Relaxed crystal structures

Gd3Ir2In3Bi (P-6), relaxed in r2SCAN:
{"group": "P-6", "cell": {"a": 7.711, "c": 4.113}, "sites": [["Gd", "3j", 0.0285, 0.4193, 0], ["Ir", "1a", 0, 0, 0], ["Ir", "1d", "1/3", "2/3", 0.5], ["In", "3k", 0.0243, 0.7709, 0.5], ["Bi", "1f", "2/3", "1/3", 0.5]]}

GdIr2Si2 (I4/mmm), relaxed in r2SCAN:
{"group": "I4/mmm", "cell": {"a": 4.07, "c": 9.994}, "sites": [["Gd", "2a", 0, 0, 0], ["Ir", "4d", 0, 0.5, 0.25], ["Si", "4e", 0, 0, 0.3771]]}

GdIr2B2 (Fddd), relaxed in r2SCAN:
{"group": "Fddd", "origin": 2, "cell": {"a": 5.873, "b": 9.322, "c": 10.729}, "sites": [["Gd", "8a", 0.125, 0.125, 0.125], ["Ir", "16g", 0.125, 0.125, 0.4967], ["B", "16f", 0.125, 0.445, 0.125]]}

GdNiIrSi2 (I-4m2), relaxed in r2SCAN:
{"group": "I-4m2", "cell": {"a": 3.986, "c": 9.985}, "sites": [["Gd", "2a", 0, 0, 0], ["Ir", "2c", 0, 0.5, 0.25], ["Ni", "2d", 0, 0.5, 0.75], ["Si", "4e", 0, 0, 0.3773]]}

Gd2Ir3PtSi4 (P-4m2), relaxed in r2SCAN:
{"group": "P-4m2", "cell": {"a": 4.06, "c": 10.084}, "sites": [["Gd", "2g", 0, 0.5, 0.7462], ["Pt", "1a", 0, 0, 0], ["Ir", "1b", 0.5, 0.5, 0], ["Ir", "1c", 0.5, 0.5, 0.5], ["Ir", "1d", 0, 0, 0.5], ["Si", "2g", 0, 0.5, 0.1336], ["Si", "2g", 0, 0.5, 0.3733]]}

GdCoIrSi2 (I-4m2), relaxed in r2SCAN:
{"group": "I-4m2", "cell": {"a": 3.966, "c": 9.968}, "sites": [["Gd", "2a", 0, 0, 0], ["Ir", "2c", 0, 0.5, 0.25], ["Co", "2d", 0, 0.5, 0.75], ["Si", "4e", 0, 0, 0.3748]]}

Gd2NiIr3Si4 (P-4m2), relaxed in r2SCAN:
{"group": "P-4m2", "cell": {"a": 4.041, "c": 9.95}, "sites": [["Gd", "2g", 0, 0.5, 0.7527], ["Ni", "1a", 0, 0, 0], ["Ir", "1b", 0.5, 0.5, 0], ["Ir", "1c", 0.5, 0.5, 0.5], ["Ir", "1d", 0, 0, 0.5], ["Si", "2g", 0, 0.5, 0.1249], ["Si", "2g", 0, 0.5, 0.3712]]}

GdIr2Si2 (P4/nmm), relaxed in r2SCAN:
{"group": "P4/nmm", "origin": 2, "cell": {"a": 4.126, "c": 9.828}, "sites": [["Gd", "2c", 0.25, 0.25, 0.7453], ["Ir", "2a", 0.75, 0.25, 0], ["Ir", "2c", 0.25, 0.25, 0.3719], ["Si", "2b", 0.75, 0.25, 0.5], ["Si", "2c", 0.25, 0.25, 0.13]]}

Gd2FeIr3Si4 (P-4m2), relaxed in r2SCAN:
{"group": "P-4m2", "cell": {"a": 4.056, "c": 9.859}, "sites": [["Gd", "2g", 0, 0.5, 0.7573], ["Fe", "1a", 0, 0, 0], ["Ir", "1b", 0.5, 0.5, 0], ["Ir", "1c", 0.5, 0.5, 0.5], ["Ir", "1d", 0, 0, 0.5], ["Si", "2g", 0, 0.5, 0.1185], ["Si", "2g", 0, 0.5, 0.3714]]}

Gd2Ir3BeSi4 (P-4m2), relaxed in r2SCAN:
{"group": "P-4m2", "cell": {"a": 4.032, "c": 9.978}, "sites": [["Gd", "2g", 0, 0.5, 0.7523], ["Be", "1a", 0, 0, 0], ["Ir", "1b", 0.5, 0.5, 0], ["Ir", "1c", 0.5, 0.5, 0.5], ["Ir", "1d", 0, 0, 0.5], ["Si", "2g", 0, 0.5, 0.1276], ["Si", "2g", 0, 0.5, 0.3712]]}

GdIrSi (Pnma), relaxed in r2SCAN:
{"group": "Pnma", "cell": {"a": 7.021, "b": 4.289, "c": 7.239}, "sites": [["Gd", "4c", -0.0077, 0.25, 0.6808], ["Ir", "4c", 0.1502, 0.25, 0.0702], ["Si", "4c", 0.3039, 0.25, 0.39]]}
